Relaxed surfaces of MgCdTe2 (P-4m2)

Miller indices refer to the conventional cell with roughly a = 4.6 Å, c = 6.5 Å. A slab's termination, or an adsorbate's site, needn't be the most stable one. Unless it was free, the lattice is the bulk crystal's, which may come from another functional.

A (100) slab (3 Cd, 3 Mg and 6 Te atoms), relaxed in r2SCAN with the first 4 atoms held:
12
Lattice="4.6109 0 0 0 6.4872 0 0 0 25.9072" pbc="T T F"
Mg 0 0 11.801
Te 2.305 1.585 11.801
Cd 2.305 3.244 14.106
Te 0 4.903 14.106
Te 2.305 1.71 6.992
Mg 0 0.44 7.719
Cd 2.305 3.166 9.399
Te 0 4.858 9.53
Te 2.305 1.538 16.374
Mg 0 6.435 16.488
Cd 2.305 3.706 18.117
Te 0 5.026 18.88

A (112) slab (7 Cd, 7 Mg and 14 Te atoms), relaxed in r2SCAN:
28
Lattice="6.5208 0 0 0 9.1981 0 0 0 28.2298" pbc="T T F"
Te 1.589 9.168 6.986
Te 1.54 4.612 7.058
Cd 2.856 2.295 7.795
Mg 2.874 6.885 7.774
Mg 0.09 4.576 9.418
Cd 0.135 9.178 9.39
Te 4.99 6.862 9.517
Te 4.991 2.292 9.588
Te 1.699 4.539 11.753
Cd 3.342 6.866 11.841
Te 1.695 9.189 11.812
Mg 3.341 2.263 11.852
Te 4.989 2.231 14.095
Cd 0.114 4.552 14.115
Te 4.989 6.872 14.135
Mg 0.093 9.151 14.115
Cd 3.342 2.237 16.389
Mg 3.341 6.841 16.378
Te 1.695 9.112 16.418
Te 1.699 4.564 16.477
Te 4.991 6.811 18.642
Te 4.99 2.242 18.713
Mg 0.09 4.527 18.812
Cd 0.135 9.123 18.84
Cd 2.856 6.809 20.435
Mg 2.874 2.218 20.456
Te 1.54 4.491 21.172
Te 1.589 9.134 21.244

A (100) slab (6 Cd, 6 Mg and 12 Te atoms), relaxed in r2SCAN:
24
Lattice="4.6109 0 0 0 12.9745 0 0 0 28.2126" pbc="T T F"
Te 0 4.985 7.002
Cd 2.305 3.77 7.814
Te 2.305 8.153 9.231
Mg 0 6.621 9.317
Te 2.305 1.47 9.477
Mg 0 0.176 10.178
Te 0 4.85 11.639
Cd 2.305 9.426 11.653
Cd 2.305 3.223 11.877
Te 0 11.151 11.974
Mg 0 6.34 13.997
Te 2.305 1.458 14.098
Te 2.305 7.945 14.114
Mg 0 12.827 14.216
Te 0 4.663 16.239
Cd 2.305 9.71 16.335
Cd 2.305 2.939 16.559
Te 0 11.337 16.573
Mg 0 6.664 18.035
Te 2.305 7.958 18.736
Mg 0 0.134 18.896
Te 2.305 1.665 18.982
Cd 2.305 10.257 20.398
Te 0 11.472 21.21

A (001) slab (4 Cd, 4 Mg and 8 Te atoms), relaxed in r2SCAN:
16
Lattice="6.5208 0 0 0 6.5208 0 0 0 27.3545" pbc="T T F"
Cd 3.26 0 8.701
Te 5.122 1.862 8.799
Te 1.398 4.659 8.799
Mg 0 0 10.424
Mg 3.26 3.26 10.424
Te 1.669 1.591 12.023
Te 4.852 4.929 12.023
Cd 0 3.26 13.599
Cd 3.26 0 13.756
Te 4.929 1.669 15.332
Te 1.591 4.852 15.332
Mg 0 0 16.93
Mg 3.26 3.26 16.93
Te 1.862 1.398 18.555
Te 4.659 5.122 18.555
Cd 0 3.26 18.654

A (210) slab (7 Cd, 7 Mg and 14 Te atoms), relaxed in r2SCAN with the first 12 atoms held:
28
Lattice="6.4872 0 0 0 10.3102 0 0 0 29.8454" pbc="T T F"
Te 1.585 0 12.345
Cd 3.244 5.155 12.345
Te 4.903 3.093 13.376
Mg 0 8.248 13.376
Cd 3.244 1.031 14.407
Te 1.585 6.186 14.407
Mg 0 4.124 15.438
Te 4.903 9.279 15.438
Te 1.585 2.062 16.469
Cd 3.244 7.217 16.469
Mg 0 0 17.5
Te 4.903 5.155 17.5
Te 1.804 8.148 8.174
Te 4.938 1.215 9.206
Mg 0.698 6.21 9.716
Mg 0.055 9.464 9.728
Te 1.925 3.907 10.203
Cd 3.318 9.468 10.151
Te 5.033 7.255 11.223
Mg 0.009 2.217 11.27
Cd 3.282 2.962 18.541
Te 1.614 8.223 18.564
Te 5.13 1.154 19.647
Mg 0.102 6.048 19.56
Cd 3.847 9.095 20.004
Te 1.452 3.829 20.612
Cd 3.351 5.548 21.209
Te 5.228 7.338 21.704
